Relaxed structures from a DFT study of the coincidence interface of C54 TiSi2(001) with N-terminated TiN(111)

They can include metastable forms and reference structures, such as a clean host or a free molecule. Learned potentials proposed many of the starting structures, and made any amorphous part.

A periodic cell (N76Si80Ti97), relaxed in r2SCAN with the first 59 atoms held:
253
Lattice="11.873 4.1324 0 2.3153 12.3972 0 0.2345 0.0124 21.0248" pbc="T T T"
Si 6.384 12.348 0.488
Si 3.893 8.52 0.584
Ti 8.843 11.004 0.603
Ti 3.92 11.207 0.567
Si 8.735 5.501 0.737
Si 1.604 1.84 0.815
Ti 4.077 2.898 0.788
Si 6.392 4.281 0.845
Si 4.018 5.734 0.787
Ti 6.509 6.998 0.76
Ti 11.197 7.108 0.809
Si 8.902 8.342 0.819
Si 6.301 9.82 0.834
Si 8.77 14.175 0.829
Ti 11.041 15.262 0.75
Si 11.41 4.544 0.891
Si 11.326 9.66 0.922
Si 11.127 12.054 0.883
Si 12.97 13.608 0.884
Si 1.762 4.226 1.02
Ti 1.6 7.007 0.962
Ti 5.11 10.427 18.942
Ti 6.681 12.847 18.909
Ti 1.513 0.639 18.983
Ti 5.979 2.877 19.002
Ti 3.102 3.053 19.031
Ti 10.534 5.026 19.027
Ti 7.616 5.262 18.975
Ti 4.733 5.464 19.01
Ti 12.098 7.407 19.01
Ti 9.21 7.651 18.978
Ti 6.356 7.856 18.966
Ti 3.435 8.077 18.966
Ti 10.799 10.035 19.04
Ti 7.928 10.238 19.01
Ti 9.538 12.677 19.043
Ti 11.206 15.053 19.028
Ti 1.791 5.681 19.077
Ti 2.23 10.663 19.069
Ti 12.423 12.433 19.076
N 4.486 2.087 20.051
N 1.609 2.26 20.107
N 10.602 6.675 20.075
N 7.726 6.929 20.057
N 1.984 7.333 20.089
N 6.452 9.472 20.129
N 6.113 4.529 20.167
N 3.703 9.65 20.242
N 10.833 11.763 20.212
N 7.948 11.984 20.23
N 5.291 12.108 20.164
N 9.711 14.342 20.22
N 9.004 4.4 20.288
N 12.093 9.033 20.317
N 9.258 9.31 20.276
N 12.606 14.183 20.328
N 14.264 16.41 20.267
N 4.814 7.095 20.649
N 3.217 4.712 20.681
Ti 2.792 9.046 2.828
Si 7.552 11.785 2.839
Ti 5.244 13.231 2.809
Ti 9.978 4.927 2.918
Ti 5.227 4.968 2.926
Si 5.196 7.687 2.929
Ti 7.582 9.047 2.87
Si 5.207 10.554 2.899
Si 2.763 11.756 2.911
Ti 9.932 13.181 2.875
Si 0.549 2.246 3.045
Si 5.272 2.232 3.009
Si 7.556 3.521 2.991
Si 2.884 3.568 3.027
Si 2.913 6.316 2.998
Si 7.678 6.347 2.99
Si 9.947 7.626 3.025
Si 9.97 10.413 2.969
Si 12.339 14.652 2.975
Ti 12.392 9.068 3.079
Si 12.281 11.748 3.135
Ti 5.218 9.088 5.021
Si 7.63 10.464 5.011
Si 5.148 11.825 5.002
Ti 7.571 13.18 5.049
Ti 0.488 0.778 5.083
Si 2.901 2.162 5.075
Si 5.228 3.538 5.107
Si 9.953 3.542 5.132
Ti 2.871 4.948 5.13
Ti 7.629 4.927 5.118
Si 10.033 6.311 5.128
Si 5.29 6.353 5.083
Si 2.807 7.703 5.075
Si 7.604 7.664 5.083
Ti 9.996 9.054 5.123
Si 2.875 10.455 5.067
Si 9.921 11.794 5.076
Ti 12.323 13.221 5.138
Si 9.994 14.582 5.105
Si 12.323 7.645 5.157
Si 12.392 10.46 5.19
Ti 6.391 11.163 7.14
Si 4.042 1.488 7.212
Ti 1.705 2.88 7.237
Si 4.107 4.257 7.233
Si 6.387 5.561 7.248
Ti 4.043 7.021 7.219
Si 6.446 8.385 7.151
Si 3.995 9.712 7.175
Si 8.732 9.745 7.185
Si 4.066 12.542 7.17
Si 8.792 12.557 7.21
Ti 6.441 2.858 7.288
Si 8.851 4.225 7.253
Si 1.643 5.572 7.281
Si 11.201 5.583 7.287
Ti 8.809 6.982 7.284
Si 1.712 8.384 7.268
Si 11.188 8.395 7.306
Ti 11.127 11.114 7.263
Si 11.096 13.813 7.317
Ti 13.532 15.235 7.274
Si 6.413 9.734 9.208
Si 1.8 1.47 9.256
Si 3.936 5.581 9.281
Ti 6.379 6.996 9.311
Ti 4.104 11.108 9.263
Ti 8.698 11.11 9.299
Ti 4.097 2.913 9.393
Si 11.364 4.224 9.44
Si 8.879 5.492 9.437
Ti 1.684 6.938 9.389
Ti 11.21 6.985 9.418
Si 4.122 8.361 9.442
Si 8.587 8.45 9.367
Si 11.334 9.713 9.429
Si 11.135 12.416 9.445
Si 6.435 12.533 9.392
Ti 11.182 15.24 9.414
Si 1.662 4.224 9.519
Si 6.56 4.249 9.513
Si 13.394 13.799 9.466
Si 8.672 13.878 9.49
Si 9.61 9.639 11.122
Si 3.215 9.743 11.139
Si 8.033 6.894 11.155
Si 5.801 10.975 11.319
Si 5.647 8.076 11.43
Ti 5.01 5.429 11.517
Ti 3.725 12.824 11.482
Ti 10.398 5.051 11.643
Ti 12.452 12.525 11.647
Ti 9.519 12.56 11.617
Si 5.918 2.881 11.671
Si 3.16 3.112 11.709
Si 1.774 5.783 11.731
Si 12.092 7.422 11.771
Si 11.199 15.118 11.876
N 6.221 9.504 12.382
N 3.164 4.757 12.538
N 1.674 2.419 12.551
N 4.49 2.282 12.724
N 4.901 7.11 12.72
N 12.356 9.002 12.673
N 5.207 12.065 12.683
N 9.632 14.444 12.651
N 11.837 4.126 12.775
N 6.097 4.413 12.796
N 10.751 6.73 12.803
N 7.785 6.917 12.85
N 1.898 7.253 12.803
N 9.406 9.3 12.8
N 3.469 9.683 12.848
N 10.941 11.762 12.768
N 8.115 11.941 12.834
N 12.414 14.154 12.841
N 8.991 4.238 12.857
Ti 7.873 8.605 13.935
Ti 6.618 11.225 13.933
Ti 3.036 1.343 13.959
Ti 9.164 5.983 13.998
Ti 6.269 6.166 14.008
Ti 3.328 6.45 13.984
Ti 10.718 8.36 14.018
Ti 4.914 8.789 13.988
Ti 2.024 8.997 14.016
Ti 12.235 10.793 14.032
Ti 9.465 10.99 13.987
Ti 3.652 11.388 13.966
Ti 8.147 13.578 14.014
Ti 7.487 3.646 14.084
Ti 4.605 3.843 14.127
Ti 1.753 4.043 14.133
Ti 12.03 5.73 14.084
Ti 11.01 13.369 14.12
Ti 12.755 15.759 14.061
N 1.527 0.664 15.24
N 9.222 7.658 15.23
N 6.344 7.863 15.2
N 3.432 8.067 15.244
N 7.945 10.242 15.209
N 5.066 10.447 15.198
N 6.682 12.854 15.233
N 5.989 2.867 15.274
N 3.109 3.052 15.259
N 10.524 5.038 15.275
N 7.641 5.261 15.277
N 4.724 5.495 15.256
N 1.836 5.691 15.267
N 12.123 7.438 15.27
N 10.821 10.029 15.287
N 2.199 10.654 15.279
N 12.417 12.416 15.293
N 9.542 12.65 15.288
N 11.198 15.044 15.314
Ti 8.063 11.906 16.45
Ti 5.182 12.11 16.436
Ti 4.482 2.163 16.488
Ti 1.627 2.359 16.505
Ti 9.016 4.309 16.52
Ti 6.105 4.533 16.547
Ti 3.242 4.748 16.539
Ti 10.629 6.71 16.509
Ti 7.713 6.918 16.452
Ti 4.842 7.112 16.466
Ti 1.954 7.308 16.544
Ti 12.225 9.085 16.543
Ti 9.33 9.322 16.486
Ti 6.444 9.505 16.477
Ti 3.569 9.721 16.496
Ti 12.57 14.076 16.547
Ti 9.684 14.326 16.54
Ti 14.201 16.467 16.534
Ti 10.941 11.694 16.57
N 2.993 1.405 17.718
N 7.823 8.579 17.716
N 4.959 8.77 17.71
N 6.574 11.167 17.685
N 8.182 13.593 17.726
N 7.508 3.584 17.765
N 4.601 3.81 17.775
N 1.735 4.021 17.78
N 12.007 5.742 17.753
N 9.124 5.979 17.753
N 6.211 6.187 17.751
N 3.334 6.394 17.789
N 10.717 8.389 17.76
N 2.067 8.996 17.783
N 12.321 10.754 17.812
N 9.422 10.986 17.788
N 3.711 11.376 17.753
N 11.055 13.379 17.796
N 12.714 15.744 17.789

A periodic cell (N76Si80Ti97), relaxed in r2SCAN with the first 59 atoms held:
253
Lattice="11.873 4.1324 0 2.3153 12.3972 0 0.2345 0.0124 21.0248" pbc="T T T"
Si 6.384 12.348 0.488
Si 3.893 8.52 0.584
Ti 8.843 11.004 0.603
Ti 3.92 11.207 0.567
Si 8.735 5.501 0.737
Si 1.604 1.84 0.815
Ti 4.077 2.898 0.788
Si 6.392 4.281 0.845
Si 4.018 5.734 0.787
Ti 6.509 6.998 0.76
Ti 11.197 7.108 0.809
Si 8.902 8.342 0.819
Si 6.301 9.82 0.834
Si 8.77 14.175 0.829
Ti 11.041 15.262 0.75
Si 11.41 4.544 0.891
Si 11.326 9.66 0.922
Si 11.127 12.054 0.883
Si 12.97 13.608 0.884
Si 1.762 4.226 1.02
Ti 1.6 7.007 0.962
Ti 5.11 10.427 18.942
Ti 6.681 12.847 18.909
Ti 1.513 0.639 18.983
Ti 5.979 2.877 19.002
Ti 3.102 3.053 19.031
Ti 10.534 5.026 19.027
Ti 7.616 5.262 18.975
Ti 4.733 5.464 19.01
Ti 12.098 7.407 19.01
Ti 9.21 7.651 18.978
Ti 6.356 7.856 18.966
Ti 3.435 8.077 18.966
Ti 10.799 10.035 19.04
Ti 7.928 10.238 19.01
Ti 9.538 12.677 19.043
Ti 11.206 15.053 19.028
Ti 1.791 5.681 19.077
Ti 2.23 10.663 19.069
Ti 12.423 12.433 19.076
N 4.486 2.087 20.051
N 1.609 2.26 20.107
N 10.602 6.675 20.075
N 7.726 6.929 20.057
N 1.984 7.333 20.089
N 6.452 9.472 20.129
N 6.113 4.529 20.167
N 3.703 9.65 20.242
N 10.833 11.763 20.212
N 7.948 11.984 20.23
N 5.291 12.108 20.164
N 9.711 14.342 20.22
N 9.004 4.4 20.288
N 12.093 9.033 20.317
N 9.258 9.31 20.276
N 12.606 14.183 20.328
N 14.264 16.41 20.267
N 4.814 7.095 20.649
N 3.217 4.712 20.681
Ti 2.783 9.039 2.828
Si 7.547 11.778 2.832
Ti 5.232 13.225 2.821
Ti 9.969 4.914 2.905
Ti 5.215 4.96 2.92
Si 5.186 7.68 2.92
Ti 7.576 9.036 2.864
Si 5.193 10.548 2.893
Si 2.75 11.753 2.913
Ti 9.929 13.171 2.873
Si 5.263 2.224 3.005
Si 2.872 3.549 3.032
Si 7.547 3.515 2.989
Si 2.902 6.301 2.993
Si 7.667 6.332 2.986
Si 9.94 7.617 3.019
Si 9.967 10.4 2.968
Si 12.335 14.646 2.972
Si 0.548 2.244 3.063
Ti 12.385 9.055 3.085
Si 12.273 11.736 3.135
Ti 5.196 9.08 5.009
Si 7.615 10.453 4.996
Si 5.14 11.816 4.998
Ti 7.56 13.171 5.039
Ti 0.467 0.772 5.095
Si 2.861 2.159 5.111
Si 5.204 3.532 5.088
Si 9.945 3.542 5.131
Ti 2.837 4.935 5.127
Ti 7.618 4.919 5.126
Si 5.26 6.345 5.066
Si 10.026 6.307 5.107
Si 2.786 7.687 5.065
Si 7.589 7.66 5.063
Ti 9.989 9.034 5.125
Si 2.856 10.452 5.064
Si 9.918 11.773 5.064
Ti 12.313 13.214 5.135
Si 9.996 14.572 5.093
Si 12.288 7.628 5.206
Si 12.368 10.44 5.194
Si 6.416 8.374 7.131
Ti 6.383 11.137 7.119
Si 4.055 1.451 7.195
Ti 6.424 2.832 7.232
Si 4.062 4.231 7.199
Si 6.347 5.55 7.224
Ti 4.021 7.013 7.204
Ti 8.732 6.951 7.246
Si 3.972 9.691 7.17
Si 8.704 9.72 7.159
Si 4.03 12.472 7.159
Si 8.801 12.548 7.192
Si 8.866 4.223 7.269
Si 1.586 5.52 7.277
Si 11.088 5.606 7.286
Si 1.698 8.363 7.261
Ti 11.098 11.069 7.269
Si 11.086 13.799 7.321
Ti 13.514 15.232 7.28
Ti 1.647 2.824 7.352
Si 11.083 8.287 7.413
Si 3.974 5.565 9.241
Si 6.389 9.699 9.178
Si 2.142 1.258 9.251
Ti 4.107 2.897 9.339
Ti 6.346 6.986 9.296
Ti 4.126 11.075 9.276
Ti 8.726 11.086 9.265
Ti 1.655 6.879 9.372
Si 8.512 8.486 9.367
Si 6.539 12.413 9.413
Si 11.125 12.387 9.444
Si 8.661 13.833 9.444
Si 11.318 3.943 9.527
Si 6.454 4.265 9.465
Si 8.647 5.449 9.455
Si 4.079 8.342 9.451
Si 11.24 9.76 9.479
Si 13.363 13.737 9.458
Ti 11.131 15.218 9.45
Si 1.812 4.266 9.566
Si 11.888 6.483 9.609
Si 8.04 6.938 11.162
Si 3.188 9.728 11.158
Si 9.515 9.701 11.154
Si 5.744 10.966 11.347
Si 5.625 8.08 11.425
Ti 4.965 5.448 11.536
Ti 3.691 12.819 11.505
Ti 10.398 5.1 11.575
Ti 12.472 12.508 11.648
Ti 9.543 12.551 11.627
Ti 6.019 2.863 11.654
Si 3.221 3.089 11.696
Si 1.772 5.797 11.74
Si 12.149 7.438 11.795
Si 11.246 15.095 11.905
N 6.21 9.51 12.36
N 3.169 4.754 12.538
N 1.68 2.422 12.552
N 10.775 6.77 12.729
N 4.9 7.128 12.738
N 12.359 9.012 12.661
N 5.197 12.072 12.691
N 4.428 2.236 12.785
N 11.834 4.134 12.783
N 9.022 4.236 12.843
N 6.125 4.51 12.805
N 1.91 7.253 12.824
N 9.397 9.313 12.823
N 10.964 11.744 12.789
N 8.122 11.938 12.847
N 9.762 14.341 12.785
N 7.786 6.938 12.857
N 3.477 9.691 12.865
N 12.467 14.146 12.853
Ti 6.629 11.241 13.945
Ti 3.042 1.36 13.969
Ti 7.479 3.635 14.044
Ti 9.172 5.981 13.979
Ti 6.273 6.166 14.005
Ti 3.339 6.449 13.995
Ti 10.723 8.373 14.018
Ti 7.879 8.601 13.956
Ti 4.919 8.796 13.998
Ti 2.033 8.996 14.025
Ti 12.246 10.788 14.045
Ti 9.47 10.998 14.009
Ti 3.659 11.392 13.986
Ti 8.153 13.608 13.966
Ti 4.618 3.844 14.101
Ti 1.764 4.037 14.127
Ti 12.028 5.739 14.077
Ti 11.008 13.376 14.115
Ti 12.772 15.77 14.06
N 1.524 0.671 15.244
N 9.227 7.657 15.226
N 6.348 7.868 15.209
N 7.948 10.249 15.219
N 5.074 10.455 15.203
N 6.687 12.858 15.235
N 5.997 2.869 15.268
N 3.116 3.062 15.269
N 10.524 5.046 15.268
N 7.651 5.263 15.267
N 4.73 5.492 15.26
N 1.844 5.689 15.273
N 12.128 7.442 15.265
N 3.442 8.065 15.252
N 10.826 10.029 15.293
N 2.201 10.657 15.285
N 12.428 12.412 15.3
N 9.55 12.654 15.295
N 11.207 15.049 15.317
Ti 4.489 2.162 16.484
Ti 1.623 2.358 16.511
Ti 9.027 4.315 16.52
Ti 6.115 4.536 16.546
Ti 3.245 4.75 16.542
Ti 10.63 6.715 16.501
Ti 7.722 6.928 16.466
Ti 4.853 7.115 16.474
Ti 12.229 9.084 16.542
Ti 9.336 9.324 16.485
Ti 6.445 9.516 16.482
Ti 3.573 9.724 16.496
Ti 8.07 11.909 16.46
Ti 5.171 12.108 16.452
Ti 9.694 14.327 16.541
Ti 14.197 16.475 16.53
Ti 1.965 7.307 16.551
Ti 10.956 11.687 16.581
Ti 12.585 14.075 16.563
N 2.995 1.408 17.718
N 7.825 8.584 17.719
N 4.962 8.772 17.713
N 6.575 11.175 17.688
N 8.185 13.596 17.728
N 7.514 3.586 17.765
N 4.606 3.81 17.772
N 1.738 4.021 17.781
N 12.006 5.745 17.753
N 9.127 5.981 17.752
N 6.216 6.188 17.752
N 3.341 6.391 17.794
N 10.719 8.389 17.761
N 2.073 8.995 17.788
N 12.328 10.751 17.816
N 9.426 10.988 17.79
N 3.706 11.377 17.758
N 11.059 13.378 17.798
N 12.715 15.743 17.792

A periodic cell (N76Si80Ti97), relaxed in r2SCAN with the first 59 atoms held:
253
Lattice="11.873 4.1324 0 2.3153 12.3972 0 0.3667 0.0164 21.0143" pbc="T T T"
Si 6.387 12.348 0.488
Si 3.897 8.52 0.583
Ti 8.846 11.004 0.603
Ti 3.924 11.207 0.567
Si 8.74 5.501 0.736
Ti 11.046 15.262 0.75
Si 1.609 1.84 0.814
Ti 4.082 2.898 0.788
Si 6.398 4.281 0.845
Si 4.023 5.734 0.787
Ti 6.514 6.999 0.76
Ti 11.202 7.108 0.809
Si 8.907 8.343 0.818
Si 6.306 9.82 0.833
Si 8.775 14.176 0.828
Si 11.416 4.545 0.891
Si 11.332 9.66 0.921
Si 11.132 12.055 0.882
Si 12.975 13.608 0.884
Si 1.769 4.226 1.019
Ti 1.606 7.007 0.962
Ti 5.229 10.43 18.933
Ti 6.8 12.851 18.9
Ti 1.632 0.643 18.973
Ti 6.098 2.881 18.993
Ti 3.222 3.057 19.021
Ti 10.653 5.03 19.018
Ti 7.735 5.266 18.966
Ti 4.853 5.468 19.001
Ti 12.217 7.41 19
Ti 9.33 7.655 18.968
Ti 6.475 7.859 18.957
Ti 3.554 8.08 18.957
Ti 10.919 10.039 19.03
Ti 8.047 10.242 19
Ti 9.658 12.68 19.034
Ti 11.325 15.057 19.019
Ti 1.911 5.684 19.068
Ti 2.35 10.666 19.059
Ti 12.543 12.437 19.066
N 4.612 2.091 20.041
N 7.852 6.933 20.047
N 1.736 2.264 20.097
N 10.729 6.679 20.065
N 2.11 7.337 20.079
N 6.579 9.476 20.119
N 6.24 4.533 20.157
N 3.83 9.654 20.232
N 10.96 11.766 20.201
N 8.076 11.988 20.22
N 5.418 12.112 20.153
N 9.838 14.345 20.21
N 9.131 4.404 20.278
N 12.22 9.037 20.307
N 9.386 9.314 20.266
N 12.733 14.187 20.318
N 14.391 16.414 20.257
N 4.943 7.099 20.639
N 3.347 4.716 20.671
Ti 2.794 9.054 2.822
Si 7.554 11.809 2.824
Ti 5.245 13.247 2.811
Ti 9.982 4.933 2.909
Ti 5.228 4.982 2.93
Si 5.193 7.699 2.928
Ti 7.587 9.052 2.858
Si 5.209 10.569 2.896
Si 2.764 11.772 2.907
Ti 9.939 13.188 2.875
Si 5.274 2.246 3.016
Si 7.556 3.534 2.986
Si 2.886 3.574 3.03
Si 2.924 6.322 2.993
Si 7.682 6.353 2.989
Si 9.951 7.634 3.012
Si 9.973 10.425 2.96
Si 12.344 14.659 2.968
Si 0.56 2.248 3.052
Ti 12.393 9.071 3.085
Si 12.281 11.757 3.126
Ti 5.212 9.103 5.021
Si 2.871 10.469 5.042
Si 7.633 10.479 4.962
Si 5.129 11.853 4.998
Ti 0.482 0.783 5.097
Si 2.889 2.192 5.097
Si 5.197 3.56 5.106
Si 9.935 3.552 5.113
Ti 7.603 4.939 5.121
Ti 2.866 4.969 5.138
Si 10.021 6.321 5.101
Si 5.268 6.386 5.097
Si 2.798 7.701 5.084
Si 7.588 7.685 5.068
Ti 10.011 9.063 5.102
Si 9.931 11.797 5.076
Ti 7.565 13.186 5.057
Ti 12.324 13.226 5.131
Si 9.974 14.593 5.086
Si 12.35 7.648 5.178
Si 12.412 10.486 5.19
Si 8.735 9.808 7.115
Ti 6.417 11.185 7.073
Si 4.039 1.49 7.216
Ti 6.411 2.866 7.245
Si 8.823 4.223 7.247
Si 6.358 5.582 7.248
Ti 8.779 6.962 7.231
Si 6.457 8.436 7.164
Si 1.792 8.533 7.24
Si 4.007 9.791 7.152
Si 4.078 12.584 7.214
Si 8.805 12.566 7.221
Ti 13.522 15.258 7.235
Ti 1.686 2.876 7.336
Si 4.07 4.321 7.283
Si 1.591 5.487 7.253
Si 11.144 5.622 7.257
Ti 4.052 7.093 7.271
Si 11.156 8.372 7.279
Ti 11.146 11.122 7.279
Si 11.076 13.865 7.282
Si 8.526 8.485 9.154
Si 6.399 9.888 9.195
Si 13.256 11.204 9.187
Si 11.248 4.316 9.306
Ti 6.393 7.021 9.325
Ti 8.745 11.04 9.332
Ti 4.05 11.172 9.28
Si 6.382 12.507 9.299
Ti 4.019 2.923 9.385
Si 8.757 5.468 9.426
Si 3.902 5.681 9.366
Ti 11.048 7.046 9.449
Si 11.17 9.684 9.381
Si 10.995 12.551 9.39
Ti 11.088 15.232 9.442
Si 6.43 4.303 9.475
Si 4.406 8.597 9.495
Si 8.595 13.826 9.462
Si 13.436 14.138 9.529
Si 1.883 1.368 9.601
Si 1.546 4.018 9.578
Si 8.211 6.988 11.129
Si 9.668 9.222 11.09
Si 3.28 9.717 11.183
Ti 2 5.739 11.515
Si 5.85 8.109 11.489
Si 7.471 10.762 11.454
Ti 12.596 12.547 11.542
Ti 10.553 5.022 11.618
Ti 5.028 5.433 11.577
Si 3.96 12.225 11.581
Ti 9.687 12.592 11.592
Ti 6.102 2.857 11.653
Si 3.282 3.012 11.789
Si 12.204 7.434 11.798
Si 11.337 15.089 11.885
N 6.614 9.476 12.417
N 1.767 2.505 12.68
N 12.082 4.138 12.664
N 3.381 4.701 12.659
N 5.056 7.156 12.738
N 2.048 7.349 12.701
N 12.402 9 12.68
N 11.074 11.746 12.735
N 8.136 11.84 12.723
N 4.541 2.194 12.807
N 9.166 4.215 12.837
N 6.257 4.496 12.801
N 10.876 6.682 12.792
N 7.936 6.905 12.833
N 9.517 9.282 12.819
N 5.201 12.156 12.811
N 12.588 14.143 12.815
N 9.859 14.323 12.767
N 3.657 9.725 12.878
Ti 3.431 6.457 13.904
Ti 12.384 10.758 13.921
Ti 3.13 1.376 14.01
Ti 7.59 3.614 14.033
Ti 9.304 5.955 13.972
Ti 6.406 6.15 13.999
Ti 10.872 8.357 14.011
Ti 8.002 8.577 13.97
Ti 5.037 8.79 14.012
Ti 2.146 8.955 13.967
Ti 9.609 10.966 13.979
Ti 6.628 11.234 13.962
Ti 8.254 13.566 13.953
Ti 4.728 3.857 14.081
Ti 1.899 4.08 14.092
Ti 12.168 5.723 14.072
Ti 3.774 11.378 14.065
Ti 11.131 13.352 14.079
Ti 12.879 15.724 14.087
N 4.847 5.498 15.244
N 1.964 5.722 15.244
N 9.359 7.639 15.231
N 6.475 7.858 15.21
N 3.564 8.069 15.231
N 8.066 10.242 15.195
N 5.191 10.446 15.234
N 6.794 12.858 15.237
N 1.631 0.678 15.283
N 6.111 2.851 15.254
N 3.231 3.08 15.278
N 10.652 5.025 15.259
N 7.769 5.244 15.26
N 12.26 7.438 15.261
N 10.957 10.028 15.257
N 2.312 10.637 15.293
N 12.55 12.407 15.26
N 9.662 12.636 15.257
N 11.327 15.031 15.296
Ti 8.185 11.896 16.441
Ti 4.611 2.157 16.483
Ti 1.737 2.371 16.523
Ti 9.145 4.306 16.502
Ti 6.241 4.523 16.55
Ti 3.364 4.759 16.531
Ti 10.744 6.698 16.495
Ti 7.841 6.911 16.46
Ti 4.977 7.116 16.462
Ti 2.084 7.319 16.529
Ti 12.342 9.099 16.523
Ti 9.457 9.318 16.482
Ti 6.575 9.512 16.478
Ti 3.69 9.742 16.497
Ti 11.073 11.687 16.542
Ti 5.294 12.115 16.461
Ti 12.707 14.078 16.543
Ti 9.823 14.311 16.518
Ti 14.31 16.479 16.547
N 3.117 1.416 17.716
N 9.246 5.974 17.747
N 6.333 6.184 17.741
N 10.84 8.387 17.746
N 7.949 8.579 17.708
N 5.08 8.771 17.704
N 6.7 11.173 17.684
N 8.313 13.596 17.713
N 7.636 3.577 17.752
N 4.725 3.811 17.762
N 1.854 4.033 17.771
N 12.126 5.75 17.753
N 3.461 6.401 17.781
N 2.192 8.998 17.78
N 12.449 10.759 17.798
N 9.55 10.986 17.77
N 3.824 11.381 17.762
N 11.183 13.373 17.785
N 12.83 15.742 17.785
